Relaxed point defects in Cu2ZnSiSe2S2 (C2)

Each is one defect in a periodic cell, named by the atoms that it adds and removes. Nearby atoms may have rearranged, and its site needn't be the most stable one. Unless it was free, the lattice is the bulk crystal's, which may come from another functional.

P in place of one S atom (Cu32PS31Se32Si16Zn16, charge -1), relaxed in r2SCAN:
128
Lattice="14.3696 0 -4.8131 4.7273 10.7265 -9.6497 -4.7273 10.7265 9.6497" pbc="T T T"
S 16.188 11.982 -11.495
Cu 14.391 10.707 -10.998
Se 12.589 12.166 -10.309
Zn 16.744 13.347 -9.678
Zn 10.736 10.681 -9.64
Se 14.87 9.481 -8.973
Se 8.89 12.154 -8.989
Se 14.884 14.844 -8.979
Cu 13.07 8.029 -8.281
Cu 7.051 10.686 -8.303
Cu 13.072 13.4 -8.288
S 11.266 9.312 -7.779
P 5.375 12.014 -7.756
S 11.267 14.684 -7.784
Si 3.618 10.861 -7.251
Si 9.549 8.115 -7.223
Si 15.553 10.807 -7.232
Si 9.542 13.487 -7.243
Si 15.547 16.171 -7.229
S 13.842 6.635 -6.677
S 7.841 9.306 -6.699
S 13.836 12.003 -6.677
S 7.848 14.698 -6.679
S 13.839 17.37 -6.672
Cu 12.04 5.347 -6.172
Cu 6.017 8.048 -6.181
Cu 12.027 10.719 -6.177
Cu 6.021 13.419 -6.188
Cu 12.033 16.085 -6.178
Se 10.232 6.789 -5.478
Se 4.191 9.459 -5.48
Se 10.217 12.164 -5.486
Se 4.212 14.872 -5.477
Se 10.224 17.53 -5.481
Zn 8.372 5.311 -4.815
Zn 2.369 7.999 -4.831
Zn 8.338 10.686 -4.847
Zn 14.37 13.36 -4.816
Zn 8.374 16.037 -4.821
Zn 14.346 18.764 -4.808
Se 12.515 4.127 -4.155
Se 6.519 6.801 -4.164
Se 12.514 9.484 -4.155
Se 6.502 12.187 -4.164
Se 12.516 14.847 -4.158
Se 6.514 17.528 -4.159
Se 12.501 20.206 -4.134
Cu 4.706 5.356 -3.467
Cu 10.697 8.04 -3.464
Cu 4.702 10.712 -3.489
Cu 10.704 13.396 -3.467
Cu 4.705 16.083 -3.459
Cu 10.711 18.763 -3.458
Cu 10.723 2.67 -3.445
S 8.903 3.951 -2.957
S 2.898 6.641 -2.97
S 8.89 9.328 -2.974
S 2.895 12.001 -2.97
S 8.897 14.676 -2.955
S 2.893 17.359 -2.964
S 8.902 20.041 -2.955
Si 7.187 2.762 -2.406
Si 1.194 5.438 -2.406
Si 13.176 5.436 -2.408
Si 7.182 8.127 -2.413
Si 7.183 13.471 -2.403
Si 7.188 18.85 -2.408
S 5.469 3.954 -1.86
S 11.466 6.648 -1.852
S 5.473 9.327 -1.862
S 11.474 12 -1.856
S 5.471 14.681 -1.853
S 11.468 17.355 -1.855
S 5.476 20.047 -1.858
Cu 3.669 8.036 -1.36
Cu 9.664 10.715 -1.358
Cu 3.662 13.396 -1.359
Cu 9.666 16.072 -1.351
Cu 3.674 18.756 -1.366
Cu 3.656 2.674 -1.348
Cu 9.666 5.354 -1.35
Se 1.838 4.117 -0.672
Se 7.855 6.804 -0.659
Se 1.857 9.483 -0.664
Se 1.853 14.847 -0.662
Se 7.862 17.525 -0.655
Se 1.866 20.191 -0.693
Se 7.862 12.16 -0.643
Zn 6.001 5.312 0.004
Zn 0.001 7.99 -0.001
Zn 12.004 7.99 0.01
Zn 6.007 10.673 0.009
Zn 6.003 16.036 0.006
Zn 0.029 2.544 0.097
Se 4.147 6.801 0.664
Se 10.155 9.475 0.656
Se 4.149 12.165 0.665
Se 10.156 14.848 0.67
Se 4.15 17.523 0.662
Cu 2.334 5.342 1.345
Cu 8.343 8.037 1.364
Cu 2.342 10.714 1.358
Cu 8.346 13.4 1.362
Cu 2.336 16.081 1.36
S 0.53 6.635 1.858
S 6.537 9.322 1.873
S 0.534 12 1.861
S 6.541 14.681 1.869
S 0.531 17.369 1.857
Si 4.826 8.122 2.416
Si -1.181 10.803 2.411
Si 10.812 10.804 2.42
Si 4.829 13.483 2.422
Si -1.18 16.174 2.409
S 3.109 9.318 2.969
S 9.113 12.004 2.958
S 3.111 14.682 2.967
Cu 1.301 8.031 3.465
Cu 7.326 10.706 3.494
Cu 1.303 13.398 3.47
Se -0.505 9.483 4.163
Se 5.507 12.164 4.173
Se -0.507 14.846 4.162
Zn 3.651 10.677 4.833
Zn -2.365 13.356 4.828
Se 1.788 12.162 5.49
Cu -0.025 10.718 6.185
S -1.833 12 6.685

P in place of one S atom (Cu32PS31Se32Si16Zn16, charge +1), relaxed in r2SCAN:
128
Lattice="14.3696 0 -4.8131 4.7273 10.7265 -9.6497 -4.7273 10.7265 9.6497" pbc="T T T"
S 16.181 11.991 -11.508
Cu 14.387 10.713 -11.01
Se 12.589 12.168 -10.307
Zn 10.737 10.676 -9.643
Zn 16.719 13.319 -9.646
Se 14.869 9.482 -8.983
Se 8.9 12.19 -8.992
Se 14.89 14.847 -8.982
Cu 13.065 8.037 -8.291
Cu 7.066 10.777 -8.252
Cu 13.077 13.402 -8.291
S 11.265 9.324 -7.782
P 5.301 12.049 -7.811
S 11.281 14.69 -7.774
Si 3.571 10.815 -7.251
Si 9.559 8.115 -7.233
Si 15.55 10.803 -7.23
Si 9.569 13.492 -7.218
S 13.84 6.645 -6.686
S 7.848 9.318 -6.684
S 13.835 12.002 -6.677
S 7.863 14.709 -6.672
S 13.847 17.375 -6.677
Cu 12.032 5.364 -6.196
Cu 6.024 8.063 -6.174
Cu 12.035 10.716 -6.171
Cu 6.057 13.379 -6.222
Cu 12.04 16.095 -6.17
Se 10.229 6.8 -5.48
Se 4.194 9.468 -5.479
Se 10.232 12.164 -5.471
Se 4.231 14.808 -5.505
Se 10.229 17.536 -5.478
Zn 14.354 2.596 -4.793
Zn 8.365 5.316 -4.828
Zn 2.364 7.992 -4.825
Zn 14.372 7.997 -4.821
Zn 8.369 10.682 -4.813
Zn 8.381 16.055 -4.796
Zn 14.341 18.717 -4.793
Se 12.492 4.135 -4.175
Se 6.515 6.807 -4.168
Se 12.512 9.477 -4.151
Se 6.515 12.167 -4.159
Se 12.517 14.85 -4.154
Se 6.503 17.527 -4.164
Se 12.493 20.194 -4.153
Cu 10.704 2.678 -3.457
Cu 4.704 5.361 -3.471
Cu 10.707 8.028 -3.452
Cu 4.701 10.713 -3.479
Cu 10.71 13.402 -3.454
Cu 4.684 16.068 -3.501
Cu 10.69 18.769 -3.455
S 8.898 3.96 -2.963
S 2.901 6.646 -2.967
S 8.905 9.318 -2.951
S 2.898 11.995 -2.961
S 8.903 14.681 -2.952
S 2.902 17.367 -2.962
S 8.873 20.037 -2.956
Si 7.181 2.763 -2.416
Si 1.19 5.446 -2.417
Si 13.185 5.435 -2.43
Si 7.184 8.124 -2.408
Si 7.188 13.48 -2.407
Si 1.18 16.161 -2.405
Si 7.166 18.84 -2.402
S 5.471 3.964 -1.862
S 5.474 9.325 -1.862
S 5.465 14.678 -1.869
S 11.467 17.364 -1.852
S 5.454 20.05 -1.854
S 11.477 6.628 -1.842
S 11.472 11.999 -1.848
Cu 3.655 2.696 -1.354
Cu 9.66 5.354 -1.35
Cu 3.67 8.04 -1.357
Cu 3.661 13.396 -1.357
Cu 9.668 10.713 -1.339
Cu 9.666 16.082 -1.347
Cu 3.632 18.778 -1.349
Se 1.833 4.124 -0.674
Se 7.861 6.799 -0.651
Se 1.857 9.482 -0.665
Se 7.859 12.163 -0.652
Se 1.858 14.846 -0.658
Se 7.847 17.52 -0.653
Se 1.84 20.231 -0.623
Zn 6.003 5.313 0.007
Zn 6.001 10.678 0.002
Zn -0.001 13.358 0.001
Zn 5.992 16.034 -0.004
Se 4.147 6.797 0.661
Se 10.157 9.474 0.681
Se 4.143 12.162 0.66
Se 10.153 14.85 0.665
Se 4.139 17.528 0.663
Cu 2.338 5.344 1.349
Cu 8.334 13.413 1.346
Cu 8.334 8.038 1.364
Cu 2.334 10.717 1.356
Cu 2.334 16.083 1.361
S 0.533 6.632 1.854
S 6.533 9.324 1.865
S 0.531 12.001 1.863
S 6.528 14.685 1.86
S 0.537 17.368 1.873
Si 4.818 8.125 2.412
Si -1.183 10.804 2.413
Si 10.81 10.825 2.421
Si 4.817 13.48 2.415
Si -1.182 16.172 2.413
S 9.091 12.007 2.939
S 3.1 9.316 2.963
S 3.104 14.682 2.964
Cu 1.294 8.031 3.462
Cu 7.308 10.71 3.481
Cu 1.298 13.401 3.468
Se -0.504 9.483 4.166
Se 5.496 12.16 4.172
Se -0.508 14.848 4.165
Zn -2.36 8.003 4.818
Zn 3.635 10.676 4.824
Zn -2.363 13.36 4.823
Se 1.777 12.162 5.488
Cu -0.035 10.721 6.185
S -1.834 12.009 6.695

P in place of one S atom (Cu32PS31Se32Si16Zn16, atomic moments summing to 0.8 μB), relaxed in r2SCAN:
128
Lattice="14.3696 0 -4.8131 4.7273 10.7265 -9.6497 -4.7273 10.7265 9.6497" pbc="T T T"
S 16.181 11.986 -11.501
Cu 14.385 10.707 -11.005
Se 12.589 12.167 -10.307
Zn 10.742 10.674 -9.644
Zn 16.719 13.327 -9.65
Se 14.871 9.48 -8.979
Se 8.905 12.183 -8.992
Se 14.888 14.848 -8.98
Cu 13.068 8.032 -8.286
Cu 7.068 10.764 -8.264
Cu 13.077 13.399 -8.288
S 11.266 9.318 -7.78
P 5.311 12.039 -7.804
S 11.279 14.689 -7.777
Si 9.557 8.116 -7.227
Si 3.569 10.821 -7.248
Si 15.55 10.801 -7.229
Si 9.568 13.492 -7.227
S 13.841 6.64 -6.681
S 7.846 9.311 -6.681
S 13.837 12.001 -6.676
S 7.863 14.702 -6.68
S 13.847 17.373 -6.674
Cu 12.032 5.358 -6.188
Cu 6.02 8.054 -6.175
Cu 12.033 10.715 -6.172
Cu 6.051 13.377 -6.209
Cu 12.039 16.091 -6.171
Se 10.228 6.797 -5.478
Se 4.193 9.465 -5.481
Se 10.229 12.165 -5.476
Se 4.228 14.815 -5.504
Se 10.226 17.532 -5.479
Zn 8.367 5.312 -4.82
Zn 2.364 7.991 -4.825
Zn 8.366 10.68 -4.818
Zn 8.38 16.048 -4.805
Zn 14.337 18.726 -4.792
Se 12.495 4.133 -4.169
Se 6.517 6.804 -4.164
Se 12.514 9.479 -4.15
Se 6.515 12.167 -4.152
Se 12.517 14.849 -4.155
Se 6.507 17.524 -4.164
Se 12.493 20.199 -4.149
Cu 10.711 2.671 -3.454
Cu 4.705 5.359 -3.469
Cu 10.708 8.028 -3.454
Cu 4.7 10.708 -3.48
Cu 10.711 13.399 -3.457
Cu 4.691 16.065 -3.492
Cu 10.697 18.763 -3.456
S 8.901 3.954 -2.959
S 2.899 6.641 -2.966
S 8.903 9.318 -2.956
S 2.897 11.995 -2.962
S 8.901 14.677 -2.953
S 2.904 17.365 -2.96
S 8.884 20.037 -2.957
Si 7.184 2.763 -2.411
Si 1.19 5.443 -2.412
Si 13.184 5.435 -2.428
Si 7.185 8.123 -2.408
Si 7.189 13.479 -2.401
Si 1.18 16.165 -2.408
Si 7.174 18.843 -2.405
S 5.472 3.96 -1.86
S 5.474 9.323 -1.861
S 5.469 14.68 -1.861
S 11.469 17.36 -1.853
S 5.462 20.047 -1.856
S 11.478 6.63 -1.843
S 11.475 11.999 -1.849
Cu 3.656 2.689 -1.356
Cu 9.663 5.353 -1.352
Cu 3.669 8.036 -1.358
Cu 3.663 13.395 -1.357
Cu 9.668 10.714 -1.345
Cu 9.667 16.078 -1.349
Cu 3.64 18.773 -1.348
Se 1.833 4.119 -0.674
Se 7.86 6.801 -0.654
Se 1.858 9.481 -0.663
Se 1.858 14.846 -0.66
Se 7.854 17.523 -0.655
Se 7.86 12.162 -0.649
Se 1.841 20.228 -0.632
Zn -0.012 2.588 0.03
Zn 6.003 5.314 0.005
Zn 0.002 7.995 -0.005
Zn 6.003 10.675 0.006
Zn 0 13.358 0
Zn 5.999 16.038 0.004
Se 4.148 6.799 0.663
Se 10.158 9.476 0.678
Se 4.146 12.162 0.664
Se 10.154 14.85 0.669
Se 4.143 17.528 0.667
Cu 2.339 5.343 1.345
Cu 8.339 8.036 1.365
Cu 2.338 10.715 1.358
Cu 8.338 13.412 1.35
Cu 2.336 16.079 1.362
S 0.534 6.63 1.855
S 6.534 9.32 1.869
S 0.533 12 1.862
S 6.531 14.684 1.863
S 0.535 17.365 1.87
Si 4.821 8.123 2.414
Si -1.181 10.804 2.412
Si 10.809 10.824 2.422
Si 4.821 13.482 2.418
Si -1.182 16.171 2.414
S 9.095 12.007 2.943
S 3.105 9.316 2.965
S 3.107 14.681 2.967
Cu 1.298 8.03 3.462
Cu 7.311 10.709 3.483
Cu 1.299 13.399 3.469
Se -0.503 9.483 4.164
Se 5.498 12.162 4.171
Se -0.507 14.847 4.165
Zn -2.359 8 4.819
Zn 3.639 10.677 4.828
Zn -2.363 13.362 4.825
Se 1.781 12.164 5.49
Cu -0.03 10.72 6.185
S -1.834 12.005 6.692

One Cu vacancy (Cu15S16Se16Si8Zn8), relaxed in r2SCAN:
63
Lattice="4.7273 0 -9.6497 -9.6423 0 -4.8366 -7.0909 10.7265 14.4746" pbc="T T T"
Si -6.085 0.114 -12.087
Zn -7.273 2.615 -9.66
Se -3.119 1.426 -9.014
S -6.742 1.272 -7.794
Si -8.447 0.042 -7.23
Si -2.463 2.745 -7.248
S 1.807 1.271 -6.683
S -4.187 3.937 -6.694
Cu -5.956 2.618 -6.12
Se -1.81 1.42 -5.486
Se -7.785 4.099 -5.496
Zn -9.636 2.578 -4.805
Zn -3.642 5.307 -4.835
Se 0.516 4.11 -4.164
Se -5.6 1.37 -4.097
Cu -1.302 2.672 -3.481
Cu -7.307 5.355 -3.485
S -9.093 1.22 -2.994
S -3.105 3.956 -2.973
S -9.103 6.648 -2.96
Si -4.829 2.733 -2.46
Si -10.82 5.442 -2.423
S -0.53 1.266 -1.878
S -6.537 3.949 -1.872
Cu -8.351 2.649 -1.404
Cu -2.338 5.359 -1.362
Cu -8.409 8.088 -1.333
Se -4.142 1.443 -0.67
Se -10.143 4.106 -0.676
Se -4.147 6.796 -0.667
Se -10.128 9.591 -0.596
Zn -6.01 5.305 -0.014
Zn -11.947 8.063 -0.02
Se -1.848 4.118 0.656
Se -7.851 6.795 0.653
Cu -3.658 2.679 1.346
Cu -9.661 5.358 1.342
Cu -3.661 8.037 1.357
S -11.464 6.646 1.847
S -5.47 3.951 1.86
S -5.469 9.303 1.861
Si -13.174 5.438 2.404
Si -7.203 8.122 2.433
S -8.878 9.334 2.885
S -2.883 6.649 2.978
Cu -10.668 8.068 3.443
Cu -4.683 5.356 3.468
Se -12.509 9.483 4.141
Se -6.499 6.773 4.167
Zn -8.362 10.639 4.746
Zn -14.358 8.005 4.816
Se -10.229 6.805 5.471
Se -4.227 9.479 5.491
Cu -6.032 8.038 6.174
Cu -12.025 10.721 6.164
S -7.842 9.321 6.668
Si -9.56 8.129 7.232
S -5.254 6.636 7.79
S -11.278 9.32 7.793
Cu -7.089 10.717 8.291
Zn -10.808 10.708 9.683
Se -6.584 9.473 10.3
Cu -9.43 10.717 13.117
